Relaxed surfaces of OSc2 (P-3m1)

Miller indices refer to the conventional cell with roughly a = 3.2 Å, c = 5.3 Å. A slab's termination, or an adsorbate's site, needn't be the most stable one. Unless it was free, the lattice is the bulk crystal's, which may come from another functional.

A (01-11) slab (10 O and 20 Sc atoms), relaxed in r2SCAN+rVV10:
30
Lattice="3.1709 0 0 0 11.869 0 0 0 25.0573" pbc="T T F"
Sc 1.585 5.606 7.547
Sc 0 11.54 7.547
O 1.585 1.187 7.676
O 0 7.121 7.676
Sc 0 2.753 7.895
Sc 1.585 8.688 7.895
Sc 1.585 0.951 9.918
Sc 0 6.886 9.918
O 0 2.529 10.097
O 1.585 8.463 10.097
Sc 1.585 4.092 10.26
Sc 0 10.027 10.26
Sc 0 2.247 12.331
Sc 1.585 8.181 12.331
O 1.585 3.812 12.529
O 0 9.747 12.529
Sc 0 5.377 12.726
Sc 1.585 11.312 12.726
Sc 1.585 3.532 14.797
Sc 0 9.466 14.797
O 0 5.095 14.961
O 1.585 11.03 14.961
Sc 0 0.738 15.139
Sc 1.585 6.673 15.139
Sc 0 4.871 17.163
Sc 1.585 10.805 17.163
O 0 0.503 17.381
O 1.585 6.438 17.381
Sc 1.585 2.018 17.51
Sc 0 7.953 17.51

A (01-12) slab (12 O and 24 Sc atoms, net moment 1.1 μB), relaxed in r2SCAN+rVV10:
36
Lattice="3.1709 0 0 0 15.2107 0 0 0 26.9089" pbc="T T F"
Sc 1.585 1.431 7.676
O 0 15.111 7.76
Sc 1.585 13.682 8.162
Sc 0 3.601 9.329
Sc 0 11.042 9.384
O 1.585 9.488 9.647
O 1.585 2.042 9.722
Sc 0 0.444 10.018
Sc 0 8.012 9.99
Sc 1.585 13.08 11.175
Sc 1.585 5.533 11.297
O 0 11.543 11.538
O 0 3.976 11.58
Sc 1.585 2.453 11.871
Sc 1.585 9.983 11.868
Sc 0 15.099 13.12
Sc 0 7.507 13.157
O 1.585 13.528 13.421
O 1.585 5.975 13.488
Sc 0 4.405 13.788
Sc 0 11.997 13.751
Sc 1.585 1.84 15.038
Sc 1.585 9.521 15.041
O 0 0.317 15.329
O 0 7.961 15.37
Sc 1.585 13.971 15.612
Sc 1.585 6.423 15.734
Sc 0 3.849 16.891
Sc 0 11.492 16.919
O 1.585 2.251 17.187
O 1.585 10.016 17.262
Sc 0 8.462 17.525
Sc 0 0.692 17.58
Sc 1.585 5.821 18.746
O 0 4.393 19.149
Sc 1.585 2.862 19.233

A (0001) slab (4 O and 8 Sc atoms, net moment 0.2 μB), relaxed in r2SCAN+rVV10 with the first 6 atoms held:
12
Lattice="3.1709 0 0 -1.5854 2.7461 0 0 0 34.6436" pbc="T T F"
O 0 0 12.711
Sc 0 1.831 14.011
Sc 1.585 0.915 16.672
O 0 0 17.972
Sc 0 1.831 19.272
Sc 1.585 0.915 21.933
O 0 0 7.828
Sc 0 1.831 8.542
Sc 1.585 0.915 11.485
O 0 0 23.223
Sc 0 1.831 24.529
Sc 1.585 0.915 27.19

A (10-11) slab (10 O and 20 Sc atoms), relaxed in r2SCAN+rVV10 with the first 12 atoms held:
30
Lattice="3.1709 0 0 0 11.869 0 0 0 26.0506" pbc="T T F"
Sc 0 2.664 10.906
Sc 1.585 8.599 10.906
Sc 1.585 5.393 11.297
Sc 0 11.327 11.297
O 1.585 3.393 12.319
O 0 9.328 12.319
Sc 1.585 1.393 13.34
Sc 0 7.328 13.34
Sc 0 4.122 13.732
Sc 1.585 10.057 13.732
O 0 2.122 14.753
O 1.585 8.057 14.753
O 1.585 5.793 7.762
O 0 11.728 7.762
Sc 1.585 3.985 8.538
Sc 0 9.919 8.538
Sc 1.585 0.756 8.636
Sc 0 6.691 8.636
O 0 4.681 9.865
O 1.585 10.615 9.865
Sc 0 0.116 15.783
Sc 1.585 6.05 15.783
Sc 1.585 2.869 16.176
Sc 0 8.803 16.176
O 1.585 0.866 17.145
O 0 6.801 17.145
Sc 0 4.766 18.204
Sc 1.585 10.701 18.204
Sc 0 1.498 18.539
Sc 1.585 7.432 18.539
